Relaxed structures: CdGa4Sb4Se

Biaxial strain was applied to CdGa4Sb4Se in the (0001) plane. Positive strain is tensile. Indices refer to the conventional cell of the ordered crystal (R3m). The atoms and the rest of the lattice relaxed, so that the only stress is the imposed one.

CdGa4Sb4Se (R3m), relaxed in N12 (VASP):
{"group": "R3m", "cell": {"a": 4.323, "c": 53.033}, "sites": [["Cd", "3a", 0, 0, 0.9999], ["Ga", "3a", 0, 0, 0.2018], ["Ga", "3a", 0, 0, 0.402], ["Ga", "3a", 0, 0, 0.6014], ["Ga", "3a", 0, 0, 0.802], ["Sb", "3a", 0, 0, 0.0522], ["Sb", "3a", 0, 0, 0.2518], ["Sb", "3a", 0, 0, 0.4521], ["Sb", "3a", 0, 0, 0.852], ["Se", "3a", 0, 0, 0.6474]]}

CdGa4Sb4Se (R3m), -1.6% biaxial strain in the (0001) plane, relaxed in HSE06 (VASP):
{"group": "R3m", "cell": {"a": 4.268, "c": 53.674}, "sites": [["Cd", "3a", 0, 0, 0.0003], ["Ga", "3a", 0, 0, 0.2019], ["Ga", "3a", 0, 0, 0.4024], ["Ga", "3a", 0, 0, 0.6015], ["Ga", "3a", 0, 0, 0.8021], ["Sb", "3a", 0, 0, 0.0521], ["Sb", "3a", 0, 0, 0.2516], ["Sb", "3a", 0, 0, 0.4519], ["Sb", "3a", 0, 0, 0.8517], ["Se", "3a", 0, 0, 0.647]]}

CdGa4Sb4Se (R3m), -1.6% biaxial strain in the (0001) plane, relaxed in PBEsol (VASP):
{"group": "R3m", "cell": {"a": 4.249, "c": 53.419}, "sites": [["Cd", "3a", 0, 0, 0.0003], ["Ga", "3a", 0, 0, 0.202], ["Ga", "3a", 0, 0, 0.4022], ["Ga", "3a", 0, 0, 0.6017], ["Ga", "3a", 0, 0, 0.8021], ["Sb", "3a", 0, 0, 0.0518], ["Sb", "3a", 0, 0, 0.2516], ["Sb", "3a", 0, 0, 0.4518], ["Sb", "3a", 0, 0, 0.8517], ["Se", "3a", 0, 0, 0.6474]]}

CdGa4Sb4Se (R3m), -1.6% biaxial strain in the (0001) plane, relaxed in r2SCAN (VASP):
{"group": "R3m", "cell": {"a": 4.265, "c": 53.667}, "sites": [["Cd", "3a", 0, 0, 0.0004], ["Ga", "3a", 0, 0, 0.202], ["Ga", "3a", 0, 0, 0.4024], ["Ga", "3a", 0, 0, 0.6015], ["Ga", "3a", 0, 0, 0.8021], ["Sb", "3a", 0, 0, 0.0521], ["Sb", "3a", 0, 0, 0.2515], ["Sb", "3a", 0, 0, 0.4519], ["Sb", "3a", 0, 0, 0.8517], ["Se", "3a", 0, 0, 0.647]]}

CdGa4Sb4Se (R3m), -1.6% biaxial strain in the (0001) plane, relaxed in N12 (VASP):
{"group": "R3m", "cell": {"a": 4.254, "c": 53.453}, "sites": [["Cd", "3a", 0, 0, 0.0002], ["Ga", "3a", 0, 0, 0.202], ["Ga", "3a", 0, 0, 0.4023], ["Ga", "3a", 0, 0, 0.6015], ["Ga", "3a", 0, 0, 0.8022], ["Sb", "3a", 0, 0, 0.052], ["Sb", "3a", 0, 0, 0.2515], ["Sb", "3a", 0, 0, 0.4519], ["Sb", "3a", 0, 0, 0.8517], ["Se", "3a", 0, 0, 0.6471]]}

CdGa4Sb4Se (R3m), -0.8% biaxial strain in the (0001) plane, relaxed in HSE06 (VASP):
{"group": "R3m", "cell": {"a": 4.302, "c": 53.461}, "sites": [["Cd", "3a", 0, 0, 0.9998], ["Ga", "3a", 0, 0, 0.198], ["Ga", "3a", 0, 0, 0.3986], ["Ga", "3a", 0, 0, 0.5978], ["Ga", "3a", 0, 0, 0.7982], ["Sb", "3a", 0, 0, 0.1482], ["Sb", "3a", 0, 0, 0.548], ["Sb", "3a", 0, 0, 0.7483], ["Sb", "3a", 0, 0, 0.9478], ["Se", "3a", 0, 0, 0.3529]]}

CdGa4Sb4Se (R3m), -0.8% biaxial strain in the (0001) plane, relaxed in PBEsol (VASP):
{"group": "R3m", "cell": {"a": 4.283, "c": 53.187}, "sites": [["Cd", "3a", 0, 0, 0.0001], ["Ga", "3a", 0, 0, 0.2019], ["Ga", "3a", 0, 0, 0.402], ["Ga", "3a", 0, 0, 0.6016], ["Ga", "3a", 0, 0, 0.802], ["Sb", "3a", 0, 0, 0.0519], ["Sb", "3a", 0, 0, 0.2518], ["Sb", "3a", 0, 0, 0.4519], ["Sb", "3a", 0, 0, 0.8518], ["Se", "3a", 0, 0, 0.6475]]}

CdGa4Sb4Se (R3m), -0.8% biaxial strain in the (0001) plane, relaxed in r2SCAN (VASP):
{"group": "R3m", "cell": {"a": 4.3, "c": 53.449}, "sites": [["Cd", "3a", 0, 0, 0.0002], ["Ga", "3a", 0, 0, 0.2019], ["Ga", "3a", 0, 0, 0.4022], ["Ga", "3a", 0, 0, 0.6014], ["Ga", "3a", 0, 0, 0.802], ["Sb", "3a", 0, 0, 0.0521], ["Sb", "3a", 0, 0, 0.2517], ["Sb", "3a", 0, 0, 0.452], ["Sb", "3a", 0, 0, 0.8518], ["Se", "3a", 0, 0, 0.6471]]}

CdGa4Sb4Se (R3m), -0.8% biaxial strain in the (0001) plane, relaxed in N12 (VASP):
{"group": "R3m", "cell": {"a": 4.288, "c": 53.242}, "sites": [["Cd", "3a", 0, 0, 0.0001], ["Ga", "3a", 0, 0, 0.2019], ["Ga", "3a", 0, 0, 0.4022], ["Ga", "3a", 0, 0, 0.6014], ["Ga", "3a", 0, 0, 0.8021], ["Sb", "3a", 0, 0, 0.0521], ["Sb", "3a", 0, 0, 0.2517], ["Sb", "3a", 0, 0, 0.452], ["Sb", "3a", 0, 0, 0.8519], ["Se", "3a", 0, 0, 0.6472]]}

CdGa4Sb4Se (R3m), +0.8% biaxial strain in the (0001) plane, relaxed in HSE06 (VASP):
{"group": "R3m", "cell": {"a": 4.372, "c": 53.047}, "sites": [["Cd", "3a", 0, 0, 0.0002], ["Ga", "3a", 0, 0, 0.1982], ["Ga", "3a", 0, 0, 0.3987], ["Ga", "3a", 0, 0, 0.5981], ["Ga", "3a", 0, 0, 0.7983], ["Sb", "3a", 0, 0, 0.1479], ["Sb", "3a", 0, 0, 0.5478], ["Sb", "3a", 0, 0, 0.748], ["Sb", "3a", 0, 0, 0.9477], ["Se", "3a", 0, 0, 0.3526]]}

CdGa4Sb4Se (R3m), +0.8% biaxial strain in the (0001) plane, relaxed in PBEsol (VASP):
{"group": "R3m", "cell": {"a": 4.352, "c": 52.735}, "sites": [["Cd", "3a", 0, 0, 0.0003], ["Ga", "3a", 0, 0, 0.1983], ["Ga", "3a", 0, 0, 0.3985], ["Ga", "3a", 0, 0, 0.5983], ["Ga", "3a", 0, 0, 0.7983], ["Sb", "3a", 0, 0, 0.1479], ["Sb", "3a", 0, 0, 0.5479], ["Sb", "3a", 0, 0, 0.7479], ["Sb", "3a", 0, 0, 0.9479], ["Se", "3a", 0, 0, 0.3521]]}

CdGa4Sb4Se (R3m), +0.8% biaxial strain in the (0001) plane, relaxed in r2SCAN (VASP):
{"group": "R3m", "cell": {"a": 4.369, "c": 53.033}, "sites": [["Cd", "3a", 0, 0, 0.0002], ["Ga", "3a", 0, 0, 0.1982], ["Ga", "3a", 0, 0, 0.3987], ["Ga", "3a", 0, 0, 0.5981], ["Ga", "3a", 0, 0, 0.7983], ["Sb", "3a", 0, 0, 0.1479], ["Sb", "3a", 0, 0, 0.5478], ["Sb", "3a", 0, 0, 0.748], ["Sb", "3a", 0, 0, 0.9477], ["Se", "3a", 0, 0, 0.3526]]}

CdGa4Sb4Se (R3m), +0.8% biaxial strain in the (0001) plane, relaxed in N12 (VASP):
{"group": "R3m", "cell": {"a": 4.357, "c": 52.832}, "sites": [["Cd", "3a", 0, 0, 0.9997], ["Ga", "3a", 0, 0, 0.2017], ["Ga", "3a", 0, 0, 0.4019], ["Ga", "3a", 0, 0, 0.6013], ["Ga", "3a", 0, 0, 0.8019], ["Sb", "3a", 0, 0, 0.0522], ["Sb", "3a", 0, 0, 0.252], ["Sb", "3a", 0, 0, 0.4522], ["Sb", "3a", 0, 0, 0.8521], ["Se", "3a", 0, 0, 0.6475]]}

CdGa4Sb4Se (R3m), +1.6% biaxial strain in the (0001) plane, relaxed in HSE06 (VASP):
{"group": "R3m", "cell": {"a": 4.406, "c": 52.855}, "sites": [["Cd", "3a", 0, 0, 0.0003], ["Ga", "3a", 0, 0, 0.1983], ["Ga", "3a", 0, 0, 0.3988], ["Ga", "3a", 0, 0, 0.5982], ["Ga", "3a", 0, 0, 0.7984], ["Sb", "3a", 0, 0, 0.1478], ["Sb", "3a", 0, 0, 0.5477], ["Sb", "3a", 0, 0, 0.7479], ["Sb", "3a", 0, 0, 0.9476], ["Se", "3a", 0, 0, 0.3524]]}

CdGa4Sb4Se (R3m), +1.6% biaxial strain in the (0001) plane, relaxed in PBEsol (VASP):
{"group": "R3m", "cell": {"a": 4.387, "c": 52.517}, "sites": [["Cd", "3a", 0, 0, 0.0005], ["Ga", "3a", 0, 0, 0.1984], ["Ga", "3a", 0, 0, 0.3986], ["Ga", "3a", 0, 0, 0.5984], ["Ga", "3a", 0, 0, 0.7984], ["Sb", "3a", 0, 0, 0.1478], ["Sb", "3a", 0, 0, 0.5478], ["Sb", "3a", 0, 0, 0.7477], ["Sb", "3a", 0, 0, 0.9478], ["Se", "3a", 0, 0, 0.352]]}

CdGa4Sb4Se (R3m), +1.6% biaxial strain in the (0001) plane, relaxed in r2SCAN (VASP):
{"group": "R3m", "cell": {"a": 4.404, "c": 52.83}, "sites": [["Cd", "3a", 0, 0, 0.9997], ["Ga", "3a", 0, 0, 0.2016], ["Ga", "3a", 0, 0, 0.4018], ["Ga", "3a", 0, 0, 0.6012], ["Ga", "3a", 0, 0, 0.8017], ["Sb", "3a", 0, 0, 0.0523], ["Sb", "3a", 0, 0, 0.2521], ["Sb", "3a", 0, 0, 0.4523], ["Sb", "3a", 0, 0, 0.8522], ["Se", "3a", 0, 0, 0.6476]]}

CdGa4Sb4Se (R3m), +1.6% biaxial strain in the (0001) plane, relaxed in N12 (VASP):
{"group": "R3m", "cell": {"a": 4.392, "c": 52.637}, "sites": [["Cd", "3a", 0, 0, 0.9996], ["Ga", "3a", 0, 0, 0.2016], ["Ga", "3a", 0, 0, 0.4017], ["Ga", "3a", 0, 0, 0.6012], ["Ga", "3a", 0, 0, 0.8018], ["Sb", "3a", 0, 0, 0.0523], ["Sb", "3a", 0, 0, 0.2521], ["Sb", "3a", 0, 0, 0.4523], ["Sb", "3a", 0, 0, 0.8522], ["Se", "3a", 0, 0, 0.6476]]}

CdGa4Sb4Se (R3m), +1.6% biaxial strain in the (0001) plane, other dimensions held, relaxed in HSE06 (VASP):
{"group": "R3m", "cell": {"a": 4.406, "c": 53.251}, "sites": [["Cd", "3a", 0, 0, 0.0002], ["Ga", "3a", 0, 0, 0.1983], ["Ga", "3a", 0, 0, 0.3987], ["Ga", "3a", 0, 0, 0.5981], ["Ga", "3a", 0, 0, 0.7983], ["Sb", "3a", 0, 0, 0.1479], ["Sb", "3a", 0, 0, 0.5478], ["Sb", "3a", 0, 0, 0.748], ["Sb", "3a", 0, 0, 0.9477], ["Se", "3a", 0, 0, 0.3525]]}

CdGa4Sb4Se (R3m), +1.6% biaxial strain in the (0001) plane, other dimensions held, relaxed in PBEsol (VASP):
{"group": "R3m", "cell": {"a": 4.387, "c": 52.96}, "sites": [["Cd", "3a", 0, 0, 0.0004], ["Ga", "3a", 0, 0, 0.1983], ["Ga", "3a", 0, 0, 0.3985], ["Ga", "3a", 0, 0, 0.5983], ["Ga", "3a", 0, 0, 0.7983], ["Sb", "3a", 0, 0, 0.1479], ["Sb", "3a", 0, 0, 0.5479], ["Sb", "3a", 0, 0, 0.7478], ["Sb", "3a", 0, 0, 0.9479], ["Se", "3a", 0, 0, 0.3521]]}

CdGa4Sb4Se (R3m), +1.6% biaxial strain in the (0001) plane, other dimensions held, relaxed in r2SCAN (VASP):
{"group": "R3m", "cell": {"a": 4.404, "c": 53.241}, "sites": [["Cd", "3a", 0, 0, 0.9998], ["Ga", "3a", 0, 0, 0.2017], ["Ga", "3a", 0, 0, 0.4019], ["Ga", "3a", 0, 0, 0.6013], ["Ga", "3a", 0, 0, 0.8018], ["Sb", "3a", 0, 0, 0.0523], ["Sb", "3a", 0, 0, 0.252], ["Sb", "3a", 0, 0, 0.4522], ["Sb", "3a", 0, 0, 0.8521], ["Se", "3a", 0, 0, 0.6474]]}

CdGa4Sb4Se (R3m), +1.6% biaxial strain in the (0001) plane, other dimensions held, relaxed in N12 (VASP):
{"group": "R3m", "cell": {"a": 4.392, "c": 53.031}, "sites": [["Cd", "3a", 0, 0, 0.9997], ["Ga", "3a", 0, 0, 0.2017], ["Ga", "3a", 0, 0, 0.4018], ["Ga", "3a", 0, 0, 0.6013], ["Ga", "3a", 0, 0, 0.8019], ["Sb", "3a", 0, 0, 0.0522], ["Sb", "3a", 0, 0, 0.252], ["Sb", "3a", 0, 0, 0.4522], ["Sb", "3a", 0, 0, 0.8522], ["Se", "3a", 0, 0, 0.6475]]}
